Relaxed structures: Cs4PtO4

Films of Cs4PtO4 with (010) faces were cut to different thicknesses. Each has the bulk's composition, and bare surfaces. Indices refer to the conventional cell of the ordered crystal (C2/m). The in-plane lattice was held at the bulk's, and all atoms relaxed.

The (010) surface of Cs4PtO4 (C2/m), 6.6 Å film, relaxed in r2SCAN:
18
Lattice="6.6778 0.0126 0 -3.1691 9.786 0 0 0 19.0375" pbc="T T F"
Cs 0.251 3.26 6.705
Cs 3.257 6.539 6.705
O 4.1 4.034 7.577
O -0.591 5.764 7.577
Cs 3.941 1.618 8.562
Cs -0.432 8.18 8.562
O 0.897 1.092 8.711
O 2.612 8.706 8.711
Pt -1.585 4.893 9.033
Pt 0 0 10.005
O 4.197 3.813 10.326
O -0.688 5.985 10.326
Cs 1.153 3.287 10.475
Cs 2.356 6.511 10.475
O 0.993 0.871 11.461
O 2.515 8.927 11.461
Cs 4.842 1.646 12.332
Cs -1.333 8.153 12.332

The (010) surface of Cs4PtO4 (C2/m), 6.6 Å film, relaxed in PBEsol:
18
Lattice="6.6078 -0.0021 0 -3.1573 9.6771 0 0 0 19.0375" pbc="T T F"
Cs 0.194 3.218 6.725
Cs 3.256 6.456 6.725
O 4.04 3.964 7.597
O -0.589 5.711 7.597
Cs 3.88 1.591 8.593
Cs -0.429 8.084 8.593
O 0.887 1.093 8.693
O 2.563 8.582 8.693
Pt -1.579 4.839 9.046
Pt 0 0 9.992
O 4.142 3.743 10.344
O -0.692 5.932 10.344
Cs 1.149 3.246 10.444
Cs 2.301 6.429 10.444
O 0.989 0.873 11.441
O 2.461 8.802 11.441
Cs 4.835 1.618 12.312
Cs -1.385 8.057 12.312

The (010) surface of Cs4PtO4 (C2/m), 9.9 Å film, relaxed in r2SCAN:
27
Lattice="6.6778 0.0126 0 -3.1691 9.786 0 0 0 22.3406" pbc="T T F"
O 4.285 3.762 6.612
O -0.776 6.037 6.612
Cs 1.896 3.077 7.625
Cs 1.613 6.721 7.625
Pt -1.585 4.893 7.862
Cs 5.276 1.354 8.067
Cs -1.767 8.444 8.067
O 4.236 3.819 9.271
O -0.728 5.98 9.271
O 0.916 1.038 9.756
O 2.593 8.761 9.756
Pt 0 0 11.17
Cs 3.243 1.872 11.17
Cs -0.13 3.767 11.17
Cs 3.639 6.031 11.17
Cs 0.266 7.927 11.17
O 0.916 1.038 12.585
O 2.593 8.761 12.585
O 4.236 3.819 13.07
O -0.728 5.98 13.07
Cs 5.276 1.354 14.273
Cs -1.767 8.444 14.273
Pt -1.585 4.893 14.479
Cs 1.896 3.077 14.716
Cs 1.613 6.721 14.716
O 4.285 3.762 15.729
O -0.776 6.037 15.729

The (010) surface of Cs4PtO4 (C2/m), 9.9 Å film, relaxed in PBEsol:
27
Lattice="6.6078 -0.0021 0 -3.1573 9.6771 0 0 0 22.3406" pbc="T T F"
O 4.272 3.66 6.663
O -0.822 6.015 6.663
Cs 1.896 3.028 7.667
Cs 1.555 6.647 7.667
Pt -1.579 4.839 7.917
Cs 5.227 1.324 8.103
Cs -1.777 8.351 8.103
O 4.192 3.732 9.312
O -0.741 5.943 9.312
O 0.9 1.043 9.759
O 2.551 8.632 9.759
Pt 0 0 11.17
Cs 3.209 1.826 11.17
Cs -0.138 3.728 11.17
Cs 3.589 5.947 11.17
Cs 0.242 7.849 11.17
O 0.9 1.043 12.582
O 2.551 8.632 12.582
O 4.192 3.732 13.029
O -0.741 5.943 13.029
Cs 5.227 1.324 14.238
Cs -1.777 8.351 14.238
Pt -1.579 4.839 14.424
Cs 1.896 3.028 14.673
Cs 1.555 6.647 14.673
O 4.272 3.66 15.678
O -0.822 6.015 15.678

The (010) surface of Cs4PtO4 (C2/m), 13.2 Å film, relaxed in r2SCAN:
36
Lattice="6.6778 0.0126 0 -3.1691 9.786 0 0 0 25.6436" pbc="T T F"
O 4.232 3.811 6.647
O -0.724 5.988 6.647
Cs 1.84 3.098 7.651
Cs 1.669 6.701 7.651
Pt -1.585 4.893 7.905
Cs 5.227 1.361 7.983
Cs -1.718 8.438 7.983
O 4.21 3.841 9.312
O -0.701 5.958 9.312
O 0.92 1.041 9.619
O 2.589 8.758 9.619
Pt 0 0 11.026
Cs 3.273 1.869 11.172
Cs -0.181 3.736 11.231
Cs 3.689 6.063 11.231
Cs 0.236 7.929 11.172
O 0.9 1.036 12.4
O 2.608 8.763 12.4
O 4.193 3.87 13.243
O -0.684 5.929 13.243
Cs 5.274 1.17 14.412
Cs -1.765 8.629 14.412
Cs 1.821 3.036 14.472
Cs 1.688 6.762 14.472
Pt -1.585 4.893 14.618
O 4.173 3.865 16.025
O -0.665 5.934 16.025
O 0.884 1.065 16.332
O 2.625 8.734 16.332
Pt 0 0 17.738
Cs -0.134 3.545 17.661
Cs 3.642 6.254 17.661
Cs 3.254 1.808 17.992
Cs 0.255 7.991 17.992
O 0.861 1.095 18.996
O 2.648 8.704 18.996

The (010) surface of Cs4PtO4 (C2/m), 13.2 Å film, relaxed in PBEsol:
36
Lattice="6.6078 -0.0021 0 -3.1573 9.6771 0 0 0 25.6436" pbc="T T F"
O 4.225 3.7 6.713
O -0.775 5.975 6.713
Cs 1.844 3.049 7.714
Cs 1.606 6.626 7.714
Cs 5.18 1.328 8.046
Pt -1.579 4.839 7.975
Cs -1.73 8.347 8.046
O 4.167 3.752 9.368
O -0.716 5.923 9.368
O 0.906 1.048 9.651
O 2.545 8.627 9.651
Pt 0 0 11.051
Cs 3.236 1.833 11.2
Cs 0.215 7.842 11.2
Cs -0.194 3.697 11.252
Cs 3.644 5.978 11.252
O 0.877 1.049 12.427
O 2.573 8.626 12.427
O 4.152 3.787 13.216
O -0.701 5.888 13.216
Cs 5.223 1.139 14.392
Cs 1.793 3.004 14.443
Cs 1.657 6.671 14.443
Cs -1.772 8.536 14.392
Pt -1.579 4.839 14.592
O 4.124 3.789 15.993
O -0.673 5.886 15.993
O 0.862 1.084 16.276
O 2.588 8.591 16.276
Cs -0.151 3.508 17.598
Cs 3.602 6.167 17.598
Pt 0 0 17.669
Cs 3.185 1.788 17.929
Cs 0.265 7.887 17.929
O 0.804 1.136 18.931
O 2.647 8.539 18.931
